Relaxed structures from a DFT study of the gas-phase oxidative addition Ni(CO)3 + HI → NiHI(CO)3

They can include metastable forms and fragments. Learned potentials proposed many of the starting structures.

A free molecule (3 C, 1 H, 1 I, 1 Ni and 3 O atoms, singlet), relaxed in ωB97X-D3(BJ):
9
pbc="F F F"
Ni 0.005 -0.004 -0.039
C -1.629 -0.865 -0.224
O -2.628 -1.388 -0.312
C 1.548 -1.008 0.205
O 2.484 -1.619 0.377
C 0.136 1.812 -0.396
O 0.212 2.923 -0.591
H 0.187 -0.212 -1.453
I -0.315 0.36 2.433

An intermediate (3 C, 1 H, 1 I, 1 Ni and 3 O atoms, singlet), relaxed in ωB97X-D3(BJ):
9
pbc="F F F"
Ni -0.011 0.036 -0.012
C 0.236 -1.292 -1.255
O 0.374 -2.137 -2.002
C 0.871 -0.189 1.583
O 1.399 -0.357 2.575
C -1.815 0.278 0.297
O -2.922 0.446 0.479
I 0.596 2.389 -1.058
H 1.272 0.826 -0.608

The reactants' complex (3 C, 1 H, 1 I, 1 Ni and 3 O atoms, singlet), relaxed in ωB97X-D3(BJ):
9
pbc="F F F"
Ni 0.232 -0.008 -0.133
C 0.022 1.788 -0.346
O -0.088 2.91 -0.515
C -0.723 -1.024 -1.302
O -1.297 -1.649 -2.063
C 1.958 -0.526 0.04
O 3.055 -0.836 0.09
I -0.806 -0.528 2.215
H -2.352 -0.125 2.013

The reactants' complex (3 C, 1 H, 1 I, 1 Ni and 3 O atoms, singlet), relaxed in ωB97X-V:
9
pbc="F F F"
Ni 0.242 -0.004 -0.154
C 0.027 1.792 -0.355
O -0.082 2.914 -0.525
C -0.72 -1.025 -1.312
O -1.292 -1.65 -2.074
C 1.966 -0.526 0.034
O 3.062 -0.836 0.086
I -0.831 -0.537 2.26
H -2.373 -0.128 2.04
